Relaxed point defects in SrB2C2 (I4/mcm)

Each is one defect in a periodic cell, named by the atoms that it adds and removes. Nearby atoms may have rearranged, and its site needn't be the most stable one. Unless it was free, the lattice is the bulk crystal's, which may come from another functional.

One C vacancy (B24C23Sr12, charge +4), loosely relaxed in r2SCAN:
59
Lattice="8.0924 2.6975 -4.0726 -2.6975 8.0924 -4.0726 2.6975 8.0924 4.0726" pbc="T T T"
Sr 5.373 10.706 -6.027
C 7.284 4.584 -4.07
B 6.99 6.033 -4.086
C 3.577 6.253 -4.053
C 0.86 7.242 -4.073
B -0.711 7.298 -4.09
C 6.323 7.26 -4.073
B 4.593 7.376 -4.065
B 0.777 8.815 -4.068
C -0.831 9.008 -4.078
C 1.837 9.919 -4.062
C 7.213 9.934 -4.063
B 3.452 10.026 -4.056
B 1.996 11.487 -4.061
B 7.315 11.547 -4.087
C 3.571 11.622 -4.082
C 6.243 12.637 -4.119
B 4.642 12.741 -4.097
B 6.138 14.247 -4.115
C 4.528 14.338 -4.093
C 7.236 15.346 -4.129
B 7.357 16.949 -4.103
B 1.962 6.14 -4.049
C 4.544 8.933 -4.044
B 6.129 8.855 -4.047
Sr 2.722 2.658 -2.089
Sr -0.029 5.414 -2.092
Sr 8.016 13.473 -2.135
Sr 5.404 16.192 -2.068
Sr 5.367 5.387 -1.973
Sr 2.693 8.123 -2.033
Sr 8.051 8.124 -1.973
Sr 0.022 10.767 -1.981
Sr 5.394 10.82 -2.018
Sr 2.735 13.458 -2.007
B 0.64 1.579 0.01
C 3.625 4.496 0.025
B 2.253 4.964 -0.001
B 3.479 6.152 0.01
C 1.786 6.322 -0.021
C 4.53 7.239 0.004
B 6.149 7.34 0.007
B 0.7 7.402 -0.007
B 4.635 8.857 -0.005
C 6.248 8.944 0.003
C 0.841 8.963 0.001
C 3.552 9.942 0.02
C 8.97 9.951 -0.019
B 1.942 10.054 0.007
B 7.34 10.051 -0.003
B 3.457 11.541 0.034
B 8.818 11.508 0.002
C 1.842 11.651 0.012
C 7.247 11.66 0.017
B 0.755 12.745 -0.022
B 6.162 12.755 0.033
C 0.867 14.36 -0.022
C 4.549 12.644 0.059
Sr 2.684 8.07 1.959

One C vacancy (B24C23Sr12, charge +2), loosely relaxed in r2SCAN:
59
Lattice="8.0924 2.6975 -4.0726 -2.6975 8.0924 -4.0726 2.6975 8.0924 4.0726" pbc="T T T"
Sr 5.395 10.757 -6.09
C 7.171 4.476 -4.077
B 7.335 5.985 -4.08
B 1.935 6.179 -4.054
C 3.567 6.245 -4.053
C 6.353 7.188 -4.08
C 0.83 7.285 -4.066
B 4.68 7.314 -4.075
B -0.778 7.382 -4.077
B 6.197 8.805 -4.066
B 0.728 8.883 -4.069
C 4.587 8.901 -4.067
C -0.905 9.041 -4.071
C 1.857 9.93 -4.074
C 7.244 9.936 -4.069
B 3.494 10.002 -4.076
B 2.013 11.499 -4.075
B 7.328 11.548 -4.075
C 3.591 11.609 -4.084
C 6.251 12.635 -4.081
B 4.65 12.727 -4.078
B 6.145 14.236 -4.075
C 4.528 14.325 -4.071
C 7.231 15.334 -4.099
B 7.326 16.929 -4.091
Sr 2.662 2.681 -2.05
Sr -0.013 5.403 -2.069
Sr 5.413 5.388 -2.053
Sr 2.699 8.113 -2.065
Sr 8.068 13.477 -2.052
Sr 8.075 8.063 -2.011
Sr -0.017 10.787 -2.014
Sr 5.4 10.804 -2.037
Sr 2.721 13.477 -1.995
Sr 5.398 16.19 -2.035
B 0.594 1.925 0.009
C 3.639 4.513 0.005
B 2.235 4.924 -0.004
B 3.476 6.156 0.003
C 1.819 6.317 -0.005
C 4.526 7.234 0
B 6.142 7.321 0.008
B 0.732 7.399 -0.003
B 4.618 8.849 -0.003
C 6.222 8.919 0.003
C 0.85 8.969 -0.008
C 3.545 9.947 0.003
C 8.913 9.904 -0.013
B 7.294 10.009 0.002
B 1.938 10.058 -0.008
B 8.764 11.463 0.005
B 3.442 11.556 0.011
C 7.186 11.616 0.023
C 1.832 11.658 -0.004
C 4.519 12.661 0.036
B 6.125 12.739 0.025
B 0.747 12.752 -0.014
C 0.846 14.369 -0.016
Sr 2.683 8.113 2.045

One C vacancy (B24C23Sr12, charge +3, atomic moments summing to 0.5 μB), loosely relaxed in r2SCAN:
59
Lattice="8.0924 2.6975 -4.0726 -2.6975 8.0924 -4.0726 2.6975 8.0924 4.0726" pbc="T T T"
Sr 5.391 10.737 -6.053
C 7.239 4.541 -4.073
B 7.117 6.034 -4.083
B 1.956 6.151 -4.054
C 3.574 6.25 -4.053
C 6.317 7.238 -4.078
B -0.731 7.325 -4.084
C 0.855 7.254 -4.071
B 4.627 7.357 -4.069
B 0.76 8.838 -4.069
B 6.151 8.841 -4.055
C 4.555 8.926 -4.055
C -0.856 9.001 -4.073
C 1.844 9.925 -4.066
C 7.226 9.936 -4.067
B 3.465 10.023 -4.066
B 1.996 11.497 -4.067
B 7.321 11.549 -4.081
C 3.576 11.62 -4.083
C 6.246 12.638 -4.101
B 4.644 12.737 -4.089
B 6.14 14.244 -4.097
C 4.528 14.334 -4.083
C 7.234 15.341 -4.109
B 7.347 16.94 -4.094
Sr 2.698 2.668 -2.071
Sr -0.015 5.409 -2.079
Sr 8.041 13.47 -2.101
Sr 5.39 16.191 -2.054
Sr 5.383 5.391 -2.002
Sr 2.697 8.113 -2.045
Sr 8.066 8.096 -1.989
Sr -0.004 10.779 -1.996
Sr 5.4 10.816 -2.026
Sr 2.731 13.47 -2.005
B 0.642 1.712 0.009
C 3.628 4.512 0.014
B 2.216 4.918 -0.002
B 3.467 6.149 0.006
C 1.805 6.319 -0.012
C 4.526 7.235 0.002
B 6.144 7.333 0.009
B 0.717 7.399 -0.006
B 4.628 8.851 -0.005
C 6.239 8.935 0.002
C 0.844 8.967 -0.004
C 3.551 9.944 0.01
C 8.951 9.934 -0.013
B 7.324 10.034 0
B 1.941 10.055 0
B 3.452 11.547 0.022
B 8.801 11.494 0.004
C 7.226 11.641 0.019
C 1.838 11.653 0.005
C 4.541 12.647 0.044
B 0.752 12.747 -0.017
B 6.152 12.748 0.027
C 0.862 14.36 -0.019
Sr 2.686 8.086 1.993

One Sr vacancy (B24C24Sr11, charge -2), relaxed in r2SCAN:
59
Lattice="8.0924 2.6975 -4.0726 -2.6975 8.0924 -4.0726 2.6975 8.0924 4.0726" pbc="T T T"
C 7.235 4.549 -4.189
C -0.851 8.946 -4.201
B 7.334 6.148 -4.131
B 1.941 6.155 -4.073
C 3.557 6.248 -4.06
C 0.857 7.246 -4.095
C 6.255 7.248 -4.073
B -0.781 7.359 -4.138
B 0.756 8.851 -4.126
C 1.846 9.939 -4.071
C 4.541 14.337 -4.057
C 7.233 15.342 -4.086
B 7.354 16.962 -4.133
B 4.639 7.345 -4.021
B 6.135 8.865 -4.017
C 7.235 9.938 -3.974
B 3.476 10.052 -4.016
B 1.947 11.54 -4.038
B 7.314 11.527 -4.044
C 3.554 11.641 -3.97
C 6.253 12.643 -3.967
B 4.656 12.712 -4.03
B 6.156 14.242 -4.025
C 4.537 8.937 -3.938
Sr -0.108 5.509 -2.056
Sr -0.092 10.699 -2.051
Sr 5.404 10.8 -2.055
Sr 2.702 2.707 -2.046
Sr 5.49 5.31 -2.039
Sr 2.685 8.074 -2.034
Sr 8.092 8.065 -2.04
Sr 2.699 13.484 -2.04
Sr 8.094 13.491 -2.037
Sr 5.492 16.295 -2.037
B 0.738 1.926 -0.063
C 8.947 9.941 -0.109
B 0.75 12.741 -0.06
C 0.858 14.339 -0.13
C 0.855 3.547 -0.036
C 3.552 4.537 -0.011
B 1.934 4.638 -0.027
B 3.458 6.141 -0.022
C 1.836 6.244 -0.022
C 4.54 7.235 -0.024
B 0.743 7.336 0.023
B 6.157 7.338 0.001
B 4.64 8.844 -0.008
C 0.849 8.944 -0.02
C 6.256 8.943 0.001
C 3.553 9.938 -0.006
B 1.931 10.037 -0.022
B 7.345 10.036 -0.038
B 3.447 11.549 0.005
B 8.873 11.529 -0.042
C 1.832 11.641 -0.024
C 7.241 11.645 0.008
C 4.531 12.64 0.022
B 6.155 12.738 0.015
Sr 2.687 8.099 2.036

One Sr vacancy (B24C24Sr11, charge -1, atomic moments summing to 0.5 μB), relaxed in r2SCAN:
59
Lattice="8.0924 2.6975 -4.0726 -2.6975 8.0924 -4.0726 2.6975 8.0924 4.0726" pbc="T T T"
C 7.237 4.549 -4.192
C -0.851 8.946 -4.198
B 7.337 6.148 -4.13
B 1.94 6.155 -4.071
C 3.556 6.249 -4.06
C 0.855 7.245 -4.094
C 6.253 7.245 -4.069
B -0.776 7.365 -4.14
B 0.758 8.849 -4.123
C 1.848 9.937 -4.063
C 4.542 14.338 -4.056
C 7.233 15.341 -4.093
B 7.355 16.963 -4.135
B 4.641 7.336 -4.029
C 4.546 8.938 -3.957
B 6.135 8.865 -4.015
C 7.234 9.942 -3.974
B 3.47 10.058 -4.012
B 1.947 11.539 -4.039
B 7.316 11.526 -4.035
C 3.556 11.638 -3.973
C 6.25 12.642 -3.964
B 4.659 12.714 -4.027
B 6.154 14.242 -4.029
Sr 2.696 2.709 -2.053
Sr -0.107 5.502 -2.056
Sr 5.503 5.309 -2.04
Sr 8.09 8.05 -2.04
Sr 2.684 8.072 -2.027
Sr -0.103 10.688 -2.049
Sr 5.397 10.805 -2.027
Sr 2.71 13.494 -2.038
Sr 8.096 13.503 -2.036
Sr 5.485 16.289 -2.047
B 0.737 1.928 -0.066
C 8.947 9.946 -0.108
B 0.748 12.736 -0.058
C 0.85 14.341 -0.12
C 0.856 3.546 -0.034
C 3.552 4.538 -0.006
B 1.932 4.636 -0.021
B 3.461 6.141 -0.018
C 1.837 6.241 -0.016
C 4.542 7.235 -0.025
B 0.745 7.337 0.024
B 6.157 7.337 0
B 4.641 8.844 -0.012
C 0.848 8.943 -0.018
C 6.256 8.944 0.001
C 3.552 9.94 -0.014
B 1.93 10.038 -0.026
B 7.344 10.038 -0.038
B 3.447 11.55 0.002
B 8.872 11.529 -0.049
C 1.831 11.641 -0.029
C 7.24 11.646 0.003
C 4.53 12.642 0.022
B 6.154 12.74 0.015
Sr 2.697 8.109 2.015

One B vacancy (B23C24Sr12, charge -3), relaxed in r2SCAN:
59
Lattice="8.0924 2.6975 -4.0726 -2.6975 8.0924 -4.0726 2.6975 8.0924 4.0726" pbc="T T T"
Sr 5.403 10.786 -6.107
C 7.166 4.464 -4.079
B 1.953 6.146 -4.073
B 7.312 6.08 -4.068
C 3.571 6.232 -4.106
C 0.872 7.231 -4.067
C 6.261 7.221 -4.114
B 4.656 7.321 -4.093
B 0.771 8.842 -4.074
B 6.173 8.843 -4.087
C 4.556 8.913 -4.082
C 1.875 9.924 -4.106
B 3.49 10.001 -4.076
C 7.221 9.977 -4.074
B 2.051 11.55 -4.079
B 7.321 11.595 -4.1
B 4.66 12.731 -4.059
C 6.242 12.669 -4.091
C 4.517 14.338 -4.063
B 6.146 14.255 -4.081
B 7.325 16.935 -4.064
B -0.747 7.332 -4.043
C -0.849 8.924 -4.043
C 3.644 11.589 -4.025
C 7.24 15.336 -4.05
Sr 8.187 8.064 -2.179
Sr -0.026 10.901 -2.158
Sr 8.107 13.48 -2.057
Sr 5.368 16.179 -2.057
Sr 5.41 5.386 -2.025
Sr 2.697 8.101 -2.018
Sr 5.416 10.767 -2.039
Sr 2.692 13.519 -2.047
Sr 2.672 2.78 -1.9
Sr 0.133 5.36 -1.87
C 4.487 7.215 -0.075
B 0.714 1.896 0.021
C 3.75 4.547 -0.04
B 3.336 6.04 -0.023
B 6.115 7.316 -0.042
B 0.775 7.472 0.019
B 4.599 8.825 -0.003
C 6.214 8.912 -0.004
C 0.804 9.058 -0.015
C 3.536 9.946 -0.015
C 8.914 9.892 0.006
B 7.291 9.994 0.017
B 1.919 10.101 -0.023
B 8.804 11.49 -0.005
B 3.46 11.552 0.013
C 7.2 11.601 0.013
C 1.857 11.686 0.017
C 4.547 12.638 0.001
B 6.148 12.715 -0.007
B 0.765 12.758 0.027
C 0.856 14.351 0.015
C 0.779 3.439 0.075
C 1.835 6.447 0.06
Sr 2.696 8.123 2.015

One B vacancy (B23C24Sr12, charge -1, atomic moments summing to 1.2 μB), loosely relaxed in r2SCAN:
59
Lattice="8.0924 2.6975 -4.0726 -2.6975 8.0924 -4.0726 2.6975 8.0924 4.0726" pbc="T T T"
Sr 5.394 10.765 -6.126
B 7.324 6.088 -4.086
B 1.948 6.151 -4.072
C 3.562 6.235 -4.081
C 0.871 7.242 -4.066
C 6.253 7.222 -4.076
B 4.647 7.326 -4.081
B 0.752 8.848 -4.058
B 6.166 8.828 -4.076
C 4.546 8.927 -4.08
C 1.853 9.935 -4.07
C 7.231 9.949 -4.074
B 3.475 10.015 -4.076
B 2.012 11.531 -4.069
C 3.612 11.61 -4.065
B 7.327 11.564 -4.099
C 6.25 12.647 -4.085
B 4.655 12.73 -4.079
B 6.15 14.244 -4.072
C 4.529 14.332 -4.08
C 7.237 15.326 -4.061
B 7.326 16.928 -4.073
C 7.169 4.474 -4.043
B -0.75 7.334 -4.045
C -0.864 8.928 -4.036
Sr 5.414 5.404 -2.073
Sr 8.171 8.038 -2.137
Sr -0.032 10.895 -2.148
Sr 5.381 16.193 -2.055
Sr 2.704 8.121 -2.046
Sr 5.403 10.769 -2.029
Sr 2.721 13.504 -2.004
Sr 8.095 13.469 -2.028
Sr 2.657 2.757 -1.93
Sr 0.088 5.366 -1.93
C 0.798 3.473 -0.056
B 0.711 1.918 0.016
C 3.776 4.601 0.003
B 3.398 6.097 0.009
C 1.895 6.47 0.019
C 4.51 7.224 -0.001
B 6.13 7.322 -0.011
B 0.744 7.411 0.003
B 4.613 8.833 0.006
C 6.224 8.919 0.001
C 0.827 9.01 -0.029
C 3.541 9.942 -0.014
C 8.921 9.896 -0.01
B 7.303 10.003 -0.007
B 1.925 10.072 -0.027
B 3.454 11.547 -0.002
B 8.804 11.498 0.01
C 7.198 11.607 -0.002
C 1.846 11.663 0
C 4.536 12.637 -0.006
B 0.76 12.747 0.021
B 6.14 12.718 -0.004
C 0.855 14.342 0.017
Sr 2.695 8.139 2.072

One interstitial C atom (B24C25Sr12, charge +2), relaxed in r2SCAN:
61
Lattice="8.0924 2.6975 -4.0726 -2.6975 8.0924 -4.0726 2.6975 8.0924 4.0726" pbc="T T T"
Sr 5.389 10.747 -6.169
B 4.577 12.671 -4.202
B 6.211 14.303 -4.204
C 7.229 4.548 -4.057
B 7.339 6.154 -4.051
B -0.74 7.347 -4.064
B 0.751 8.829 -4.05
C 4.529 8.946 -4.063
B 6.129 8.859 -4.056
C 1.835 9.932 -4.073
B 3.435 10.013 -4.084
C 7.215 9.96 -4.06
B 1.92 11.533 -4.099
C 3.528 11.613 -4.108
C 6.22 12.669 -4.109
C 4.571 14.311 -4.1
C 7.263 15.361 -4.099
B 7.352 16.961 -4.104
B 1.951 6.135 -3.983
C 3.556 6.248 -3.954
C 0.864 7.237 -4.05
B 4.633 7.341 -4.02
C 6.25 7.254 -4.04
C -0.858 8.942 -4.042
B 7.355 11.528 -4.03
C 5.395 13.479 -3.014
Sr 5.377 5.406 -2.08
Sr 8.081 8.134 -2.084
Sr 0.036 10.804 -2.096
Sr 2.692 2.674 -2.013
Sr -0.008 5.408 -2.013
Sr 2.695 8.089 -2.008
Sr 5.37 10.835 -1.968
Sr 2.74 13.461 -1.972
Sr 8.064 13.504 -1.967
Sr 5.412 16.144 -1.982
B 0.748 1.953 0.023
C 0.857 3.557 0.015
C 3.554 4.543 0.003
B 1.938 4.653 0.003
B 3.461 6.135 0.03
C 1.842 6.263 0.027
C 4.554 7.226 0.032
B 0.754 7.355 0.01
B 4.643 8.839 0.022
C 6.269 8.934 0.028
C 0.84 8.965 0.004
C 3.554 9.928 0.026
C 8.956 9.94 -0.007
B 7.353 10.035 0.015
B 1.934 10.054 0.014
B 8.844 11.548 0.007
C 1.843 11.644 0.018
C 7.229 11.639 0.015
B 0.78 12.747 -0.008
C 0.867 14.341 -0.014
B 6.129 7.363 0.064
B 3.455 11.539 0.063
C 4.532 12.631 0.121
B 6.136 12.735 0.084
Sr 2.701 8.124 2.041

One interstitial C atom (B24C25Sr12, charge +4), loosely relaxed in r2SCAN:
61
Lattice="8.0924 2.6975 -4.0726 -2.6975 8.0924 -4.0726 2.6975 8.0924 4.0726" pbc="T T T"
Sr 5.414 10.692 -6.283
B 1.918 6.163 -4.113
C 3.522 6.29 -4.137
C 0.824 7.255 -4.1
C 6.199 7.307 -4.061
B -0.792 7.353 -4.1
B 4.592 7.411 -4.114
B 0.694 8.825 -4.076
B 6.114 8.91 -4.071
C -0.895 8.963 -4.069
C 4.476 9.033 -4.1
C 1.791 9.973 -4.083
C 7.244 9.96 -4.054
B 3.373 10.1 -4.101
B 1.484 11.405 -4.091
C 3.862 11.685 -4.109
B 5.235 12.179 -4.051
C 3.913 13.067 -4.105
C 4.427 14.334 -4.071
C 7.16 15.37 -4.061
B 7.291 16.955 -4.102
C 7.195 4.581 -4.015
B 7.304 6.188 -4.042
B 7.524 11.512 -4.027
C 6.531 12.703 -3.961
B 6.146 14.247 -4.015
Sr 5.241 5.449 -2.196
Sr 2.564 2.711 -2.128
Sr 8.066 8.111 -2.056
Sr -0.021 5.418 -2.04
Sr 2.67 8.102 -2.046
Sr -0.066 10.783 -1.952
Sr 8.132 13.516 -1.997
Sr 5.356 16.222 -2.033
Sr 5.416 10.689 -1.886
Sr 2.572 13.492 -1.895
C 4.5 12.663 -0.057
B 6.101 12.766 -0.065
B 0.715 1.979 0.031
C 0.823 3.571 0.024
C 3.542 4.565 -0.019
B 1.882 4.667 0.008
C 1.82 6.228 0.008
B 3.388 6.158 -0.002
C 4.465 7.247 0.001
B 0.759 7.326 0
B 5.998 7.449 -0.005
B 4.589 8.834 0.03
C 0.966 8.906 -0.025
C 6.241 8.982 0.035
C 3.562 9.966 0.007
C 8.921 9.969 0
B 1.967 10.051 -0.011
B 7.325 10.073 0.028
C 1.802 11.648 -0.006
B 3.419 11.57 -0.02
B 8.815 11.572 0.014
C 7.199 11.672 -0.006
B 0.698 12.74 0.006
C 0.817 14.339 -0.037
Sr 2.653 8.127 2.049

One interstitial C atom (B24C25Sr12, charge -2), relaxed in r2SCAN:
61
Lattice="8.0924 2.6975 -4.0726 -2.6975 8.0924 -4.0726 2.6975 8.0924 4.0726" pbc="T T T"
Sr 5.365 10.783 -6.166
C 3.538 11.638 -4.165
C 6.243 12.626 -4.161
B 4.627 12.724 -4.157
C 4.53 14.331 -4.165
C 7.208 4.544 -4.092
B 1.946 6.14 -4.106
B 7.33 6.153 -4.079
C 3.581 6.277 -4.114
C 0.813 7.238 -4.096
B -0.767 7.339 -4.093
B 4.64 7.345 -4.107
C 6.256 7.254 -4.097
B 0.737 8.819 -4.074
B 6.156 8.857 -4.101
C -0.894 8.954 -4.062
C 4.541 8.96 -4.108
C 1.832 9.916 -4.094
B 3.445 10.033 -4.125
C 7.249 9.955 -4.107
B 1.93 11.531 -4.114
B 7.347 11.555 -4.128
B 6.148 14.229 -4.14
C 7.241 15.306 -4.11
B 7.335 16.926 -4.107
C 1.942 4.627 -3.36
Sr 5.332 5.38 -2.109
Sr 2.701 8.051 -2.099
Sr 8.113 8.09 -2.054
Sr 5.4 10.744 -2.124
Sr -0.014 10.79 -2.078
Sr 2.634 13.523 -2.114
Sr 5.388 16.127 -2.06
Sr 2.699 2.626 -2.015
Sr -0.046 5.422 -2.027
Sr 8.043 13.475 -2.046
C 4.637 12.731 -0.792
B 6.142 7.33 -0.066
C 3.602 9.979 -0.059
B 0.732 1.942 0.002
C 0.841 3.556 0.014
C 3.537 4.531 -0.015
B 1.926 4.639 -0.006
B 3.436 6.151 -0.026
C 1.839 6.255 0.005
C 4.52 7.239 -0.043
B 0.771 7.364 -0.019
B 4.645 8.857 -0.05
C 6.252 8.925 -0.046
C 0.884 8.975 -0.034
C 8.959 9.908 -0.042
B 7.337 10.022 -0.039
B 1.993 10.086 -0.044
B 8.823 11.524 -0.034
B 3.549 11.641 -0.04
C 7.231 11.593 -0.039
C 1.894 11.689 -0.034
B 0.768 12.737 -0.037
B 6.136 12.724 -0.042
C 0.845 14.336 -0.035
Sr 2.702 8.104 2.026

One interstitial C atom (B24C25Sr12, charge +1, atomic moments summing to 0.5 μB), relaxed in r2SCAN:
61
Lattice="8.0924 2.6975 -4.0726 -2.6975 8.0924 -4.0726 2.6975 8.0924 4.0726" pbc="T T T"
Sr 5.376 10.762 -6.15
B 4.584 12.671 -4.18
C 6.216 12.667 -4.162
C 4.575 14.313 -4.153
B 6.21 14.303 -4.185
C 7.227 4.549 -4.068
B 7.338 6.155 -4.056
B -0.742 7.348 -4.061
C 4.528 8.942 -4.055
B 6.129 8.857 -4.051
C 1.827 9.923 -4.066
B 3.43 10.014 -4.079
C 7.216 9.96 -4.059
B 1.923 11.528 -4.087
C 3.517 11.604 -4.107
C 7.275 15.371 -4.105
B 7.357 16.96 -4.1
B 1.95 6.139 -3.971
C 0.865 7.234 -4.05
B 4.632 7.338 -4.01
C 6.25 7.251 -4.038
B 0.752 8.829 -4.048
C -0.861 8.946 -4.043
B 7.352 11.528 -4.044
C 3.556 6.247 -3.934
C 5.397 13.487 -3.005
Sr 5.38 5.386 -2.061
Sr 8.098 8.126 -2.068
Sr 0.022 10.813 -2.08
Sr 2.701 2.669 -2.007
Sr -0.007 5.414 -2.011
Sr 2.692 8.092 -2.006
Sr 5.36 10.855 -1.991
Sr 2.761 13.456 -1.987
Sr 8.043 13.512 -1.99
Sr 5.421 16.125 -1.997
B 0.748 1.951 0.018
C 0.856 3.557 0.011
C 3.552 4.542 0.006
B 1.939 4.65 0.002
B 3.46 6.136 0.028
C 1.841 6.263 0.026
C 4.554 7.227 0.029
B 0.756 7.353 0.019
B 6.133 7.359 0.037
B 4.641 8.841 0.017
C 6.267 8.933 0.005
C 0.841 8.964 0.014
C 3.555 9.93 0.026
C 8.955 9.943 -0.015
B 7.349 10.035 0.005
B 1.934 10.055 0.018
B 8.844 11.548 -0.002
C 1.846 11.647 0.023
C 7.226 11.637 0.014
B 0.779 12.753 -0.005
C 0.876 14.351 -0.005
B 3.457 11.542 0.072
C 4.534 12.631 0.14
B 6.137 12.733 0.096
Sr 2.703 8.113 2.048

One interstitial C atom (B24C25Sr12, charge +3, atomic moments summing to 0.7 μB), loosely relaxed in r2SCAN:
61
Lattice="8.0924 2.6975 -4.0726 -2.6975 8.0924 -4.0726 2.6975 8.0924 4.0726" pbc="T T T"
Sr 5.416 10.693 -6.28
B 1.912 6.174 -4.121
C 3.516 6.293 -4.119
C 0.824 7.267 -4.109
C 6.203 7.305 -4.067
B -0.791 7.358 -4.105
B 4.588 7.404 -4.104
B 0.696 8.838 -4.085
B 6.115 8.91 -4.073
C -0.893 8.967 -4.078
C 4.476 9.024 -4.086
C 1.789 9.985 -4.086
C 7.237 9.97 -4.067
B 3.376 10.1 -4.085
B 1.476 11.414 -4.095
C 3.897 11.65 -4.097
B 5.251 12.139 -4.055
C 3.915 13.044 -4.097
C 4.447 14.331 -4.073
C 7.158 15.372 -4.061
B 7.289 16.956 -4.097
C 7.194 4.577 -4.025
B 7.298 6.188 -4.048
B 7.521 11.529 -4.044
C 6.526 12.71 -3.986
B 6.141 14.248 -4.027
Sr 5.257 5.448 -2.195
Sr 2.564 2.708 -2.122
Sr 8.058 8.105 -2.053
Sr -0.021 5.429 -2.048
Sr 2.662 8.094 -2.04
Sr -0.072 10.8 -1.97
Sr 8.109 13.519 -1.985
Sr 5.367 16.219 -2.03
Sr 5.422 10.708 -1.871
Sr 2.573 13.491 -1.904
C 4.492 12.67 -0.06
B 0.714 1.977 0.021
C 0.821 3.571 0.014
C 3.533 4.57 -0.015
B 1.87 4.669 0.001
C 1.82 6.232 0.008
B 3.398 6.166 0.008
C 4.484 7.249 0.013
B 0.763 7.33 -0.007
B 6.039 7.409 0.015
B 4.598 8.85 0.024
C 0.958 8.908 -0.029
C 6.232 8.96 0.047
C 3.552 9.969 -0.011
C 8.916 9.967 0.001
B 1.967 10.05 -0.016
B 7.321 10.059 0.034
C 1.791 11.649 -0.001
B 3.415 11.573 -0.026
B 8.808 11.568 0.021
C 7.189 11.666 0.01
B 0.697 12.746 0.014
B 6.1 12.769 -0.044
C 0.815 14.347 -0.029
Sr 2.656 8.132 2.04

One interstitial C atom (B24C25Sr12, charge -1, atomic moments summing to 0.5 μB), relaxed in r2SCAN:
61
Lattice="8.0924 2.6975 -4.0726 -2.6975 8.0924 -4.0726 2.6975 8.0924 4.0726" pbc="T T T"
Sr 5.367 10.785 -6.157
C 3.541 11.637 -4.162
C 6.247 12.632 -4.159
B 4.627 12.729 -4.155
C 4.528 14.332 -4.155
C 7.21 4.543 -4.087
B 7.328 6.145 -4.076
B 1.962 6.167 -4.112
C 3.581 6.277 -4.123
C 0.83 7.229 -4.098
C 6.255 7.25 -4.093
B -0.767 7.335 -4.096
B 4.642 7.348 -4.111
B 0.745 8.825 -4.075
C -0.878 8.942 -4.062
B 6.156 8.853 -4.105
C 4.538 8.958 -4.114
C 1.832 9.918 -4.094
B 3.446 10.033 -4.126
C 7.246 9.952 -4.113
B 1.933 11.533 -4.118
B 7.347 11.554 -4.129
B 6.148 14.231 -4.136
C 7.238 15.319 -4.112
B 7.333 16.93 -4.111
Sr 5.34 5.39 -2.1
Sr 2.709 8.065 -2.081
Sr 8.103 8.084 -2.059
Sr 5.399 10.737 -2.138
Sr 0.002 10.801 -2.07
Sr 2.628 13.503 -2.128
Sr 8.065 13.488 -2.058
Sr 5.397 16.153 -2.075
Sr 2.703 2.624 -2.008
Sr -0.062 5.404 -2.01
C 4.615 12.702 -0.767
B 6.14 7.333 -0.06
B 0.737 1.942 0.004
C 0.846 3.546 0.012
C 3.541 4.533 -0.023
B 1.93 4.639 -0.009
B 3.437 6.149 -0.027
C 1.834 6.249 0
C 4.52 7.24 -0.036
B 0.766 7.358 -0.023
B 4.645 8.858 -0.041
C 6.25 8.931 -0.041
C 0.88 8.97 -0.035
C 8.951 9.919 -0.046
C 3.597 9.974 -0.045
B 7.331 10.026 -0.04
B 1.984 10.08 -0.036
B 8.827 11.528 -0.03
B 3.523 11.618 -0.044
C 7.224 11.609 -0.036
C 1.882 11.683 -0.031
B 0.767 12.741 -0.038
B 6.158 12.744 -0.045
C 0.849 14.335 -0.04
C 4.62 12.705 0.693
Sr 2.697 8.102 2.015

One interstitial Sr atom (B24C24Sr13, charge +2), relaxed in r2SCAN:
61
Lattice="8.0924 2.6975 -4.0726 -2.6975 8.0924 -4.0726 2.6975 8.0924 4.0726" pbc="T T T"
Sr 5.418 10.755 -6.148
C 6.252 12.641 -4.288
B 4.624 12.714 -4.3
C 4.543 14.342 -4.285
B 6.171 14.264 -4.3
C 7.238 4.54 -4.064
B 7.347 6.146 -4.057
C 0.86 7.241 -4.07
C 6.246 7.236 -4.091
B -0.761 7.347 -4.08
B 0.754 8.846 -4.066
B 6.146 8.837 -4.101
C -0.852 8.94 -4.074
C 4.53 8.942 -4.088
C 1.844 9.948 -4.072
C 7.227 9.942 -4.073
B 3.451 10.04 -4.064
B 1.938 11.547 -4.088
B 7.34 11.544 -4.121
C 3.562 11.65 -4.08
C 7.228 15.338 -4.08
B 7.338 16.943 -4.091
B 4.633 7.336 -4.042
B 1.922 6.17 -3.854
C 3.548 6.248 -3.867
Sr 8.099 8.112 -2.09
Sr 0.031 10.791 -2.085
Sr 2.669 2.668 -1.994
Sr -0.025 5.413 -1.997
Sr 5.393 5.405 -2.042
Sr 2.695 8.108 -1.987
Sr 5.395 10.558 -2.04
Sr 2.467 13.479 -2.043
Sr 5.403 13.492 -2.04
Sr 8.32 13.472 -2.036
Sr 5.394 16.42 -2.044
B 0.751 1.95 0.015
C 0.859 3.549 0.009
C 3.55 4.545 -0.015
B 1.94 4.648 -0.012
B 3.442 6.15 -0.015
C 1.836 6.253 -0.013
C 4.539 7.239 0.025
B 0.749 7.349 0.004
B 6.153 7.337 -0.033
B 4.644 8.835 0.03
C 6.258 8.942 0.014
C 0.857 8.952 -0.004
C 3.56 9.941 -0.01
B 1.949 10.041 -0.03
B 7.334 10.04 -0.023
C 8.942 9.95 -0.02
B 3.456 11.543 0.041
B 8.856 11.545 0
C 1.843 11.649 -0.009
C 7.227 11.651 -0.007
B 0.754 12.737 0.012
C 0.85 14.341 -0.004
C 4.536 12.64 0.203
B 6.163 12.713 0.221
Sr 2.694 8.104 2.024
